Relaxed structures from a DFT study of the step O-H* + SiH2Cl2 → O-SiH2Cl* + HCl on hydroxylated α-Al2O3(0001), with 15.3 bridging OH per nm²

They can include metastable forms, forms that only their symmetry keeps from distorting, and reference structures, such as a clean host or a free molecule. Many lattices were held, and may come from another functional. Learned potentials proposed many of the starting structures, and made any amorphous part.

A slab (49 Al, 1 Cl, 22 H, 84 O and 1 Si atoms), relaxed in r2SCAN+rVV10 with the first 35 atoms held:
157
Lattice="12.5758 0 0 -6.2879 10.891 0 0 0 19" pbc="T T F"
Al 0.001 0 4.75
Al 8.085 1.556 4.75
Al 3.594 3.112 4.75
Al -0.897 4.668 4.75
Al 7.187 6.224 4.75
Al 2.696 7.78 4.75
Al -1.796 9.335 4.75
O 11.002 0.59 4.887
O 1.299 1.069 4.887
O 3.871 1.453 4.887
O 6.511 2.146 4.887
O 9.383 2.625 4.887
O -0.621 3.009 4.887
O 2.019 3.702 4.887
O 4.892 4.181 4.887
O 7.464 4.565 4.887
O -2.472 5.258 4.887
O 0.401 5.737 4.887
O 2.972 6.121 4.887
O 5.612 6.814 4.887
O -4.091 7.293 4.887
O -1.519 7.677 4.887
O 1.121 8.369 4.887
O 3.994 8.848 4.887
O 6.565 9.233 4.887
O -3.37 9.925 4.887
O -0.498 10.404 4.887
O 2.074 10.789 4.887
Al 5.391 1.038 5.752
Al 0.899 2.594 5.752
Al 8.984 4.149 5.752
Al 4.492 5.705 5.752
Al 0.001 7.261 5.752
Al -4.491 8.817 5.752
Al 3.594 10.373 5.752
Al 2.696 0.519 6.028
Al 10.78 2.075 6.029
Al 6.289 3.631 6.029
Al 1.797 5.187 6.029
Al -2.694 6.742 6.029
Al 5.391 8.299 6.03
Al 0.899 9.855 6.028
O 4.276 0.066 7.027
O 6.789 0.559 7.026
O 9.598 0.933 7.027
O -0.215 1.623 7.027
O 2.297 2.115 7.025
O 5.108 2.489 7.027
O 7.869 3.178 7.029
O 10.38 3.67 7.024
O 0.617 4.046 7.029
O 3.376 4.737 7.034
O 5.888 5.226 7.025
O 8.7 5.6 7.026
O -1.111 6.288 7.03
O 1.4 6.782 7.029
O 4.204 7.153 7.033
O 6.97 7.846 7.027
O -3.093 8.338 7.024
O -0.28 8.71 7.027
O 2.477 9.403 7.028
O 4.991 9.894 7.025
O -4.774 10.268 7.025
Al 0.002 0 7.898
Al 8.086 1.555 7.901
Al 3.596 3.109 7.898
Al -0.898 4.664 7.897
Al 7.186 6.222 7.897
Al 2.692 7.784 7.898
Al -1.794 9.333 7.898
Al 5.39 1.036 8.358
Al 0.896 2.594 8.356
Al 8.98 4.149 8.358
Al 4.487 5.706 8.361
Al -0.002 7.263 8.36
Al -4.492 8.818 8.355
Al 3.591 10.377 8.357
O 8.36 0.12 9.21
O 11.188 0.48 9.211
O 1.114 0.966 9.211
O 3.871 1.676 9.209
O 6.697 2.033 9.213
O 9.197 2.52 9.212
O -0.625 3.236 9.2
O 2.21 3.585 9.209
O 4.706 4.076 9.214
O 7.462 4.789 9.209
O -2.285 5.147 9.209
O 0.225 5.641 9.228
O 2.956 6.342 9.236
O 5.8 6.701 9.205
O 8.297 7.187 9.208
O -1.527 7.898 9.201
O 1.311 8.253 9.22
O 3.809 8.742 9.203
O 6.566 9.46 9.204
O -3.186 9.813 9.21
O -0.684 10.297 9.207
Al 2.698 0.516 10.132
Al 10.782 2.077 10.132
Al 6.293 3.628 10.134
Al 1.804 5.166 10.133
Al -2.7 6.741 10.129
Al 5.401 8.303 10.124
Al 0.899 9.853 10.137
Al 12.555 0.022 10.467
Al 8.064 1.573 10.472
Al 3.579 3.124 10.465
Al -0.92 4.694 10.464
Al 7.163 6.244 10.465
Al 2.689 7.804 10.464
Al -1.819 9.355 10.464
O 6.936 0.439 11.349
O 9.609 1.103 11.31
O 5.117 2.655 11.312
O 0.631 4.215 11.276
O 8.705 5.766 11.308
O 4.242 7.326 11.276
O -2.943 8.223 11.35
O -0.274 8.872 11.282
O 5.14 9.782 11.344
O -4.766 10.437 11.307
H 4.828 0.593 11.393
O -0.42 1.547 11.368
O 2.447 2.002 11.355
H 0.342 2.152 11.376
O 7.662 3.098 11.372
O -2.039 3.562 11.351
H 8.416 3.713 11.394
O 3.175 4.653 11.371
O 6.038 5.112 11.352
H 3.935 5.263 11.377
O -1.324 6.217 11.365
H -0.616 6.882 11.355
O 6.769 7.769 11.365
H 7.527 8.379 11.391
O 2.279 9.316 11.372
H 3.031 9.933 11.404
O -2.22 10.877 11.367
O 1.602 6.697 11.485
H 7.284 0.15 12.196
H 9.776 1.342 12.222
H 2.841 1.711 12.182
H 5.288 2.9 12.221
H -1.66 3.279 12.187
H 0.829 4.319 12.209
H 6.429 4.83 12.183
H 8.879 6.019 12.215
H 4.432 7.498 12.197
H -2.563 7.952 12.19
H -0.099 9.014 12.216
H 5.511 9.494 12.182
H -4.594 10.674 12.219
Si 1.764 6.532 13.08
H 1.295 5.227 13.595
H 3.115 6.805 13.608
Cl 0.558 7.865 14.143

A slab (49 Al, 1 Cl, 22 H, 84 O and 1 Si atoms), relaxed in rev-vdW-DF2 with the first 35 atoms held:
157
Lattice="12.5758 0 0 -6.2879 10.891 0 0 0 19" pbc="T T F"
Al 0.001 0 4.75
Al 8.085 1.556 4.75
Al 3.594 3.112 4.75
Al -0.897 4.668 4.75
Al 7.187 6.224 4.75
Al 2.696 7.78 4.75
Al -1.796 9.335 4.75
O 11.002 0.59 4.887
O 1.299 1.069 4.887
O 3.871 1.453 4.887
O 6.511 2.146 4.887
O 9.383 2.625 4.887
O -0.621 3.009 4.887
O 2.019 3.702 4.887
O 4.892 4.181 4.887
O 7.464 4.565 4.887
O -2.472 5.258 4.887
O 0.401 5.737 4.887
O 2.972 6.121 4.887
O 5.612 6.814 4.887
O -4.091 7.293 4.887
O -1.519 7.677 4.887
O 1.121 8.369 4.887
O 3.994 8.848 4.887
O 6.565 9.233 4.887
O -3.37 9.925 4.887
O -0.498 10.404 4.887
O 2.074 10.789 4.887
Al 5.391 1.038 5.752
Al 0.899 2.594 5.752
Al 8.984 4.149 5.752
Al 4.492 5.705 5.752
Al 0.001 7.261 5.752
Al -4.491 8.817 5.752
Al 3.594 10.373 5.752
Al 2.696 0.519 6.051
Al 10.779 2.075 6.051
Al 6.289 3.631 6.051
Al 1.797 5.187 6.051
Al -2.694 6.742 6.051
Al 5.39 8.299 6.052
Al 0.899 9.855 6.05
O 4.274 0.067 7.049
O 6.789 0.557 7.048
O 9.6 0.934 7.05
O -0.217 1.624 7.05
O 2.297 2.113 7.047
O 5.109 2.49 7.049
O 10.38 3.668 7.046
O 5.888 5.223 7.047
O 8.702 5.601 7.048
O 6.968 7.847 7.049
O -3.093 8.336 7.046
O -0.279 8.712 7.049
O 2.476 9.404 7.05
O 4.992 9.892 7.047
O -4.772 10.27 7.048
O 7.867 3.179 7.051
O 0.619 4.047 7.051
O 3.374 4.737 7.056
O -1.113 6.289 7.052
O 1.4 6.78 7.051
O 4.206 7.154 7.055
Al 0.002 0 7.93
Al 8.086 1.555 7.934
Al 3.596 3.109 7.93
Al -0.898 4.664 7.929
Al 7.186 6.222 7.929
Al 2.693 7.784 7.93
Al -1.794 9.334 7.93
Al 5.39 1.036 8.39
Al 0.896 2.594 8.388
Al 8.98 4.149 8.389
Al 4.487 5.705 8.393
Al -0.002 7.263 8.391
Al -4.492 8.818 8.387
Al 3.591 10.377 8.389
O -0.627 3.235 9.245
O 5.8 6.703 9.249
O -1.528 7.897 9.245
O 3.811 8.741 9.247
O 6.565 9.459 9.249
O 8.359 0.119 9.255
O 11.188 0.482 9.255
O 1.116 0.965 9.256
O 3.87 1.675 9.254
O 6.696 2.034 9.259
O 9.199 2.519 9.258
O 2.21 3.587 9.254
O 4.708 4.076 9.259
O 7.461 4.787 9.254
O -2.286 5.148 9.253
O 0.227 5.64 9.273
O 2.956 6.341 9.28
O 8.299 7.187 9.253
O 1.31 8.254 9.263
O -3.186 9.815 9.254
O -0.681 10.296 9.252
Al 2.699 0.516 10.187
Al 10.783 2.077 10.187
Al 6.294 3.628 10.189
Al 1.805 5.168 10.191
Al -2.7 6.741 10.183
Al 5.402 8.302 10.178
Al 0.901 9.852 10.191
Al 12.555 0.023 10.528
Al 8.064 1.573 10.534
Al 3.578 3.125 10.527
Al -0.921 4.695 10.524
Al 7.163 6.244 10.526
Al 2.689 7.804 10.524
Al -1.819 9.356 10.525
O 0.634 4.199 11.343
O 4.247 7.308 11.34
O -0.269 8.852 11.347
O 6.923 0.439 11.42
O 9.613 1.086 11.378
O -0.413 1.554 11.439
O 2.435 2.004 11.427
H 0.359 2.166 11.447
O 5.121 2.639 11.379
O 7.669 3.105 11.444
O -2.052 3.564 11.422
O 3.182 4.662 11.443
O 6.025 5.113 11.423
H 3.954 5.277 11.444
O 8.708 5.75 11.375
O -1.317 6.226 11.434
H -0.601 6.902 11.416
O 6.775 7.776 11.437
O -2.957 8.225 11.419
O 2.286 9.323 11.441
O 5.127 9.783 11.414
O -4.762 10.421 11.374
O -2.213 10.884 11.439
H 4.846 0.607 11.465
H 8.433 3.727 11.466
H 7.544 8.392 11.461
H 3.05 9.947 11.471
O 1.59 6.698 11.556
H 7.285 0.141 12.271
H 9.781 1.337 12.297
H 2.842 1.704 12.257
H 5.293 2.895 12.296
H -1.658 3.273 12.262
H 0.823 4.33 12.286
H 6.429 4.824 12.258
H 8.883 6.015 12.289
H 4.437 7.496 12.27
H -2.565 7.946 12.264
H -0.094 9 12.292
H 5.513 9.487 12.255
H -4.59 10.67 12.293
Si 1.773 6.527 13.163
H 1.28 5.218 13.682
H 3.137 6.793 13.69
Cl 0.575 7.887 14.238

A slab (49 Al, 1 Cl, 22 H, 84 O and 1 Si atoms), relaxed in PBEsol with the first 35 atoms held:
157
Lattice="12.5758 0 0 -6.2879 10.891 0 0 0 19" pbc="T T F"
Al 0.001 0 4.75
Al 8.085 1.556 4.75
Al 3.594 3.112 4.75
Al -0.897 4.668 4.75
Al 7.187 6.224 4.75
Al 2.696 7.78 4.75
Al -1.796 9.335 4.75
O 11.002 0.59 4.887
O 1.299 1.069 4.887
O 3.871 1.453 4.887
O 6.511 2.146 4.887
O 9.383 2.625 4.887
O -0.621 3.009 4.887
O 2.019 3.702 4.887
O 4.892 4.181 4.887
O 7.464 4.565 4.887
O -2.472 5.258 4.887
O 0.401 5.737 4.887
O 2.972 6.121 4.887
O 5.612 6.814 4.887
O -4.091 7.293 4.887
O -1.519 7.677 4.887
O 1.121 8.369 4.887
O 3.994 8.848 4.887
O 6.565 9.233 4.887
O -3.37 9.925 4.887
O -0.498 10.404 4.887
O 2.074 10.789 4.887
Al 5.391 1.038 5.752
Al 0.899 2.594 5.752
Al 8.984 4.149 5.752
Al 4.492 5.705 5.752
Al 0.001 7.261 5.752
Al -4.491 8.817 5.752
Al 3.594 10.373 5.752
Al 2.696 0.519 6.044
Al 10.779 2.075 6.044
Al 6.289 3.631 6.044
Al 1.797 5.187 6.044
Al -2.694 6.742 6.044
Al 5.39 8.299 6.044
Al 0.898 9.855 6.043
O 4.275 0.068 7.041
O 6.787 0.557 7.039
O 9.601 0.933 7.04
O -0.217 1.625 7.04
O 2.296 2.113 7.038
O 5.11 2.489 7.04
O 7.867 3.18 7.042
O 10.38 3.668 7.037
O 0.62 4.047 7.042
O 3.374 4.738 7.047
O 5.887 5.223 7.038
O 8.702 5.6 7.039
O -1.113 6.29 7.043
O 1.398 6.78 7.041
O 4.207 7.154 7.045
O 6.968 7.848 7.039
O -3.094 8.336 7.037
O -0.278 8.711 7.04
O 2.476 9.405 7.04
O 4.99 9.893 7.038
O -4.771 10.269 7.038
Al 0.002 0 7.916
Al 8.086 1.555 7.919
Al 3.596 3.109 7.916
Al -0.898 4.665 7.915
Al 7.186 6.221 7.914
Al 2.692 7.784 7.913
Al -1.795 9.333 7.917
Al 5.389 1.035 8.376
Al 0.896 2.594 8.373
Al 8.98 4.149 8.374
Al 4.486 5.706 8.378
Al -0.002 7.264 8.376
Al -4.492 8.818 8.371
Al 3.591 10.377 8.374
O 8.36 0.121 9.234
O 11.189 0.481 9.236
O 1.114 0.966 9.236
O 3.87 1.677 9.233
O 6.697 2.033 9.239
O 9.197 2.52 9.238
O -0.625 3.238 9.226
O 2.21 3.586 9.237
O 4.705 4.077 9.24
O 7.461 4.789 9.232
O -2.285 5.147 9.234
O 5.799 6.702 9.23
O 8.295 7.187 9.232
O -1.528 7.898 9.225
O 1.313 8.255 9.241
O 3.811 8.741 9.226
O 6.566 9.461 9.228
O -3.185 9.813 9.236
O -0.684 10.294 9.236
O 0.224 5.641 9.252
O 2.956 6.343 9.257
Al 2.698 0.516 10.159
Al 10.782 2.078 10.16
Al 6.293 3.628 10.16
Al 1.803 5.168 10.164
Al -2.703 6.741 10.154
Al 5.403 8.304 10.151
Al 0.9 9.852 10.165
Al 12.554 0.025 10.503
Al 8.063 1.573 10.509
Al 3.576 3.126 10.503
Al -0.922 4.696 10.5
Al 7.16 6.244 10.501
Al 2.692 7.808 10.493
Al -1.82 9.356 10.504
O 9.613 1.085 11.348
O 5.12 2.638 11.35
O 0.632 4.201 11.32
O 8.706 5.747 11.344
O 4.246 7.306 11.31
O -0.269 8.846 11.321
O -4.763 10.42 11.345
O 6.926 0.435 11.391
H 4.849 0.609 11.424
O -0.415 1.557 11.41
O 2.442 1.997 11.401
H 0.359 2.172 11.41
O 7.667 3.107 11.414
O -2.046 3.558 11.398
H 8.433 3.732 11.424
O 3.178 4.666 11.416
O 6.031 5.106 11.398
H 3.95 5.286 11.407
O -1.322 6.23 11.403
H -0.609 6.913 11.37
O 6.774 7.778 11.407
O -2.955 8.219 11.394
H 7.546 8.396 11.42
O 2.285 9.325 11.41
O 5.134 9.778 11.389
H 3.05 9.952 11.434
O -2.215 10.887 11.41
O 1.59 6.696 11.51
H 7.317 0.109 12.219
H 2.891 1.668 12.2
H -1.607 3.237 12.204
H 6.48 4.787 12.2
H 8.885 6.037 12.25
H 4.426 7.511 12.239
H -2.527 7.911 12.211
H 5.562 9.451 12.199
H 9.782 1.362 12.259
H 5.296 2.922 12.258
H 0.826 4.383 12.257
H -0.067 8.96 12.266
H -4.588 10.698 12.255
Si 1.802 6.5 13.107
H 1.293 5.191 13.624
H 3.176 6.745 13.628
Cl 0.636 7.861 14.194
